Relaxed structures: amorphous As24Sb22Ga11.5S42.5

A learned potential made each cell by melting and quenching, and set its density. DFT then relaxed only the atoms.

A cell of the glass (As19Ga9S34Sb18), relaxed in r2SCAN-D3:
80
Lattice="12.7865 0 0 0 12.7865 0 0 0 12.7865" pbc="T T T"
S 6.075 9.556 0.197
S 1.507 1.347 0.422
S 8.732 11.732 0.548
S 9.547 7.861 0.571
Sb 7.424 2.445 0.728
S 5.382 0.341 0.762
Sb 2.715 5.436 0.757
Ga 2.398 8.989 1.093
Ga 8.222 9.532 1.124
As 8.008 6.372 1.315
Ga 0.913 12.141 1.339
As 11.361 5.15 1.396
Sb 11.366 2.407 1.464
S 3.928 7.396 1.529
S 2.834 11.088 1.786
S 0.35 8.59 1.988
S 5.994 3.656 2.278
S 9.165 1.93 2.441
Sb 0.702 5.629 2.869
S 11.999 12.421 2.916
As 9.454 5.22 3.003
As 5.901 10.674 3.204
S 7.764 9.426 3.36
Sb 1.917 3.012 3.452
As 0.969 9.684 3.889
As 6.771 0.008 4.146
As 4.553 1.109 4.067
Sb 7.209 3.654 4.463
As 2.777 8.078 4.648
Sb 10.653 11.151 4.612
S 6.7 6.051 4.874
As 4.392 9.895 5.03
As 3.374 4.545 5.072
Sb 8.94 6.991 5.083
S 11.913 9.056 5.073
As 0.564 1.523 5.256
Sb 3.192 12.239 5.697
As 4.997 2.826 5.798
Sb 11.224 2.988 5.833
As 12.684 5.171 6.077
Ga 6.882 12.364 6.525
S 11.553 12.164 6.664
S 9.384 5.43 6.999
S 8.123 10.541 7.026
As 2.185 7.798 7.097
As 1.966 2.098 7.169
As 2.007 4.523 7.154
S 8.028 1.415 7.532
S 4.836 12.313 7.529
S 4.229 7.061 7.61
Sb 5.004 9.474 7.667
As 11.318 6.341 7.77
Ga 10.088 0.473 7.96
S 2.55 9.892 7.954
S 11.131 2.493 8.316
Ga 8.328 10.643 9.268
Sb 0.625 1.634 9.454
Sb 4.554 2.807 9.539
S 12.134 8.698 9.729
S 10.278 11.8 9.754
Sb 7.313 2.038 9.951
S 8.413 8.533 10.054
S 6.599 11.903 10.116
S 3.279 0.766 10.17
Sb 11.307 5.018 10.16
As 7.876 5.098 10.393
S 0.743 3.915 10.512
Sb 0.746 10.521 10.474
Sb 6.081 8.537 10.587
S 5.897 6.026 10.724
Sb 2.033 6.562 10.89
As 12.311 7.216 11.465
S 2.513 9.059 11.528
S 10.633 1.858 11.926
S 4.605 3.359 11.946
Ga 10.505 12.41 11.982
Ga 6.616 11.705 12.34
Ga 3.623 1.318 12.398
S 8.629 4.719 12.6
S 12.233 10.989 12.62

A cell of the glass (As19Ga9S34Sb18), relaxed in r2SCAN-D3:
80
Lattice="12.7865 0 0 0 12.7865 0 0 0 12.7865" pbc="T T T"
S 11.273 11.736 0.087
As 0.268 8.537 0.186
S 11.931 2.549 0.349
S 5.688 4.006 0.349
As 4.048 2.387 0.398
As 2.691 6.072 0.434
S 5.878 7.889 0.388
S 5.061 11.626 0.697
S 0.453 6.362 0.787
Sb 9.009 11.411 0.94
Ga 7.557 2.844 1.082
S 1.653 0.22 1.448
S 2.193 9.116 1.358
S 8.989 4.574 1.46
S 9.416 9.078 1.729
Ga 3.086 11.289 1.704
Ga 12.312 12.372 1.971
Sb 6.257 8.681 2.638
Sb 11.853 3.266 2.668
As 3.784 5.529 2.656
As 1.709 3.113 2.834
S 7.377 1.601 2.938
S 11.364 0.988 3.509
As 8.006 6.789 3.518
S 4.239 7.544 3.621
Ga 10.685 9.225 3.572
S 12.431 10.73 3.674
S 11.789 7.286 3.862
Sb 1.678 9.102 3.888
S 3.338 10.918 3.947
As 1.764 5.273 4.016
As 6.456 5.032 4.234
Sb 8.489 3.254 4.341
Sb 1.814 1.001 4.448
S 4.145 1.797 4.799
Sb 5.871 0.229 5.466
S 9.446 9.695 5.486
As 8.077 7.961 5.662
S 2.81 4.862 5.975
S 11.737 4.714 6.098
Sb 5.911 9.396 6.192
Sb 11.561 7.115 6.298
S 7.142 2.329 6.387
S 0.801 1.973 6.642
Sb 11.433 0.589 6.899
Sb 6.021 5.21 6.875
S 1.428 9.834 6.871
Ga 0.927 4.262 7.062
S 4.783 7.468 7.223
As 8.468 6.181 7.408
As 1.242 7.649 7.475
S 8.852 12.222 7.569
S 5.085 12.342 7.678
As 10.621 2.566 8.491
Sb 8.131 1.479 8.62
Sb 6.833 10.789 8.622
As 2.337 0.754 8.68
Sb 0.545 11.144 8.806
As 4.15 2.466 8.903
S 11.301 9.879 9.118
S 0.951 4.91 9.197
As 8.094 7.737 9.271
Ga 5.634 7.676 9.413
Sb 12.372 7.721 9.627
As 11.455 0.584 9.705
Ga 2.923 4.211 10.08
S 4.795 9.668 10.147
As 0.884 1.591 10.431
S 4.667 5.906 10.482
S 10.278 4.91 10.747
Sb 6.584 4.311 10.801
Sb 4.712 0.923 11.012
S 1.449 8.575 11.024
As 2.336 12.427 10.976
Sb 8.494 6.36 11.588
S 8.035 10.604 11.628
S 8.356 1.904 11.979
Ga 5.913 9.953 12.193
As 2.223 3.788 12.387
Ga 10.034 3.446 12.45

A cell of the glass (As19Ga10S34Sb17), relaxed in r2SCAN-D3:
80
Lattice="12.7712 0 0 0 12.7712 0 0 0 12.7712" pbc="T T T"
As 5.048 8.541 0.016
Sb 12.385 7.484 0.225
As 8.736 2.137 0.437
As 7.524 8.473 0.363
As 1.863 10.434 0.432
Ga 10.578 10.807 0.42
Sb 4.664 1.268 0.457
S 1.531 4.562 0.509
S 8.127 10.645 0.925
As 10.992 3.143 1.01
As 4.324 10.637 1.001
S 2.382 0.956 1.46
S 5.027 5.042 1.454
Ga 4.643 7.2 2.058
S 7.494 2.691 2.194
S 11.741 10.748 2.323
As 12.097 8.598 2.735
S 9.992 7.73 2.844
S 2.658 8.026 2.953
S 9.208 0.055 3.123
Sb 3.062 3.09 3.122
S 10.838 3.744 3.128
Sb 7.54 11.184 3.395
Sb 8.503 4.495 3.552
S 6.234 7.506 3.698
Sb 1.413 6.121 3.882
As 3.257 11.746 4.304
Sb 4.879 1.157 4.429
S 1.072 2.795 4.51
Sb 9.065 8.766 4.881
S 3.415 5.08 4.958
Ga 9.016 1.121 5.175
Ga 4.89 6.794 5.325
S 8.13 3.137 5.557
S 1.491 12.178 5.589
S 11.048 9.819 5.726
As 4.865 10.695 5.829
S 11.249 0.797 5.863
S 0.553 7.006 6.028
As 1.177 9.178 5.992
S 9.111 6.643 6.108
Ga 1.883 1.553 6.217
As 3.591 8.664 6.275
As 7.973 12.16 6.548
S 4.114 1.849 6.625
S 11.504 4.376 6.734
Ga 10.332 11.635 6.932
S 5.832 5.563 7.125
S 6.923 9.055 7.466
Ga 11.489 2.299 7.552
Ga 7.572 6.928 7.769
Sb 1.83 4.516 7.934
Sb 4.551 11.903 8.223
S 0.985 2.085 8.33
Sb 7.501 1.052 8.521
Sb 11.205 5.895 8.645
As 3.429 7.846 8.554
Sb 1.127 9.181 8.758
As 1.928 11.714 8.848
S 11.243 11.245 8.925
Sb 4.652 4.259 9.024
S 9.867 1.946 9.157
Sb 5.429 9.416 9.413
As 0.757 5.728 10.045
S 8.078 6.583 9.962
Ga 10.119 12.645 10.238
S 7.842 12.32 10.407
As 11.725 4.111 10.521
Sb 8.223 8.941 10.566
S 4.41 6.015 10.736
As 2.156 12.111 11.316
S 3.618 2.629 11.412
As 4.587 11.925 11.673
S 8.392 3.919 11.815
S 10.904 9.032 11.784
S 1.781 8.428 12.175
S 11.111 12.765 12.247
Sb 1.206 2.291 12.342
As 10.271 5.076 12.329
Ga 3.67 4.806 12.48

A cell of the glass (As19Ga9S34Sb18), relaxed in r2SCAN-D3:
80
Lattice="12.7865 0 0 0 12.7865 0 0 0 12.7865" pbc="T T T"
Sb 6.61 10.468 0.157
As 6.977 1.257 0.394
Ga 4.058 2.928 0.472
Sb 10.675 6.3 0.545
Ga 3.814 12.195 0.481
S 1.742 3.246 0.747
As 6.414 7.878 0.795
Sb 3.772 8.491 1.031
S 10.117 3.008 1.45
S 10.494 12.165 1.381
S 1.86 12.598 1.521
S 0.04 6.56 1.92
Sb 9.102 9.865 1.892
S 5.459 11.716 1.981
As 8.173 3.861 2.338
Ga 1.406 4.72 2.424
S 4.664 2.333 2.621
As 6.882 1.695 2.81
Sb 11.547 1.112 3.022
S 3.056 6.161 3.099
S 9.637 7.814 3.187
Sb 2.409 10.962 3.214
As 12.707 9.964 3.408
Sb 5.349 5.446 3.759
S 8.093 10.927 3.951
S 0.481 3.489 4.082
S 5.926 7.848 4.101
S 11.83 11.756 4.542
S 9.829 1.555 4.669
Ga 9.557 12.127 5.106
Sb 8.158 7.92 5.188
Sb 2.492 2.603 5.263
As 2.965 8.684 5.305
As 12.56 6.64 5.479
S 5.201 12.586 5.468
S 8.696 5.537 5.591
As 0.53 9.044 5.629
Sb 2.666 12.452 5.701
As 4.627 4.894 6.322
Sb 2.38 6.309 6.303
Sb 6.002 10.979 7.087
S 1.132 3.117 7.231
S 9.184 11.711 7.299
Sb 12.73 0.05 7.361
As 3.533 9.821 7.373
As 5.937 6.627 7.507
S 11.864 6.731 7.547
Ga 9.706 6.003 7.574
S 4.571 1.979 8.038
Sb 7.517 3.257 8.122
As 12.093 10.389 8.295
As 10.263 0.587 8.431
S 2.275 6.949 8.674
S 8.866 7.762 8.776
As 4.276 7.947 8.843
Ga 2.576 2.516 8.867
S 9.67 4.193 8.929
As 1.634 0.179 9.391
As 6.061 5.075 9.415
Sb 1.755 10.245 9.414
S 5.621 11.48 9.461
Ga 5.422 0.903 9.812
S 7.494 1.756 10.08
As 10.841 11.66 10.154
S 2.704 4.112 10.37
Sb 8.239 6.229 10.553
S 11.975 2.476 10.839
S 6.665 8.066 11.339
Sb 0.002 0.232 11.44
S 12.313 5.894 11.367
Ga 0.8 3.895 11.467
S 3.964 1.137 11.749
S 4.02 10.257 12.025
S 3.005 6.888 12.156
As 10.661 8.891 12.531
S 0.07 9.409 12.544
Sb 9.535 1.097 12.619
Ga 0.886 7.294 12.595
S 5.389 4.659 12.741
As 7.421 3.702 12.754

A cell of the glass (As20Ga9S34Sb17), relaxed in r2SCAN-D3:
80
Lattice="12.775 0 0 0 12.775 0 0 0 12.775" pbc="T T T"
S 2.92 3.807 0.366
As 8.927 0.358 0.596
Sb 11.311 11.667 0.609
As 8.11 6.245 0.67
Ga 11.341 7.412 0.775
Sb 0.452 1.011 0.872
As 1.777 5.661 0.948
As 6.993 2.517 1.105
As 4.824 1.321 1.343
As 5.567 11.697 1.388
As 6.462 4.818 1.877
S 9.983 5.882 1.9
S 5.747 8.12 1.947
Sb 11.207 2.786 2.008
S 12.54 8.699 2.22
Sb 3.47 8.884 2.326
S 8.893 9.194 2.323
As 7.748 11.961 2.506
S 1.799 12.498 2.49
Sb 0.192 4.86 3
S 1.836 3.117 3.539
Ga 10.813 9.459 3.5
As 7.294 1.316 3.642
As 4.436 11.129 3.601
As 4.853 1.424 3.826
Sb 7.218 8.343 3.923
S 11.106 11.76 3.907
Sb 4.394 4.103 4.067
S 3.115 7.365 4.212
Ga 0.528 12.021 4.264
S 6.171 10.407 4.84
Sb 0.816 7.746 5.142
S 6.844 4.406 5.26
As 8.609 0.796 5.595
S 10.676 8.488 5.551
S 1.404 10.28 5.57
Ga 1.389 3.071 5.809
S 1.357 0.764 5.939
Sb 9.041 3.39 6.062
S 3.313 4.237 6.369
Sb 10.289 10.696 6.643
S 12.351 4.028 6.686
S 5.103 7.427 6.727
S 4.956 1.129 6.767
Ga 6.516 5.626 7.12
S 1.327 7.337 7.528
S 8.227 6.974 7.598
Sb 6.997 0.256 7.731
Sb 0.21 10.613 7.754
As 0.346 0.487 8.012
Ga 4.396 2.917 7.973
As 6.619 8.501 8.088
Ga 3.361 8.059 8.209
S 9.99 0.496 8.331
S 3.961 10.216 8.307
Sb 8.4 2.519 8.791
S 6.044 4.222 8.812
As 2.614 0.326 8.971
Sb 0.21 4.779 9.034
S 9.615 9.71 8.975
S 10.897 6.125 9.129
S 2.722 2.565 9.434
S 3.741 6.973 10.14
Sb 11.508 8.346 10.103
Ga 9.828 11.824 10.066
S 11.885 2.832 10.287
As 5.967 7.397 10.297
Ga 4.465 10.468 10.521
S 11.87 11.756 10.991
S 4.864 12.718 10.977
As 8.482 4.925 11.351
S 6.167 9.303 11.416
As 2.618 12.635 11.432
As 6.762 3.129 11.515
S 8.096 12.322 11.471
S 2.489 10.411 11.679
S 10.006 8.432 12.024
As 0.056 6.03 12.086
Sb 10.999 4.071 12.157
Sb 5.001 5.051 12.399

A cell of the glass (As19Ga9S34Sb18), relaxed in r2SCAN-D3:
80
Lattice="12.7865 0 0 0 12.7865 0 0 0 12.7865" pbc="T T T"
Sb 6.85 4.085 0.396
Ga 0.657 0.862 0.497
S 8.826 2.706 0.535
Ga 1.418 4.666 0.587
Ga 3.686 2.288 0.693
S 3.619 4.56 0.794
Sb 7.46 9.305 0.918
S 7.808 6.15 1.337
Sb 4.763 10.332 1.325
S 11.474 0.377 1.527
As 11.302 4.109 1.574
S 11.839 8.882 1.711
S 5.696 1.978 1.866
S 2.303 1.07 1.954
Sb 3.157 8.166 2.356
S 0.341 5.025 2.518
Ga 9.452 5.213 2.692
Sb 0.907 10.191 2.679
Sb 8.781 1.671 2.829
As 11.411 2.082 3.018
S 4.947 11.642 3.404
Ga 10.909 8.696 3.732
As 4.698 2.219 3.923
S 8.145 3.792 3.895
As 4.94 4.703 3.856
S 8.823 9.778 3.972
S 10.125 6.639 4.441
As 4.674 8.477 4.527
Sb 7.646 7.586 4.656
S 2.895 5.239 4.783
S 0.023 9.47 4.939
As 3.666 10.705 5.05
As 6.625 1.179 5.098
S 1.231 0.261 5.441
S 10.544 12.27 5.361
As 5.973 5.357 5.99
As 3.893 6.73 6.177
Ga 12.494 11.521 6.209
Sb 8.918 10.696 6.442
Sb 5.774 11.784 6.427
Sb 10.458 3.026 6.666
S 0.111 3.864 6.652
Sb 2.005 2.075 6.883
As 7.461 2.623 6.865
S 7.174 8.406 6.916
S 10.368 8.463 7.212
As 5.34 3.577 7.624
S 1.103 7.338 8.16
S 4.812 0.153 8.329
As 8.087 0.702 8.276
As 10.577 0.88 8.26
As 9.596 4.93 8.352
S 12.591 10.944 8.421
Sb 2.828 11.384 8.482
Ga 0.62 5.101 8.565
Ga 12.176 8.773 8.606
S 4.385 9.326 8.576
S 1.198 1.105 8.952
Sb 8.76 8.073 9.101
S 2.604 4.406 9.305
S 6.076 4.887 9.372
As 8.535 10.757 9.452
S 11.412 4.699 9.775
Sb 3.203 7.7 9.907
As 8.019 4.166 10.204
As 7.744 1.734 10.485
Ga 2.205 2.517 10.475
S 11.057 8.42 10.594
As 6.417 10.817 10.8
Sb 10.375 1.492 10.855
S 4.076 1.634 11.338
Sb 3.02 11.517 11.364
S 6.452 8.622 11.495
S 2.164 9.145 11.494
Sb 10.084 11.486 11.561
Sb 11.317 6.26 11.846
S 0.644 11.962 11.801
S 0.877 6.351 11.906
S 0.583 2.869 12.071
As 7.675 11.822 12.746
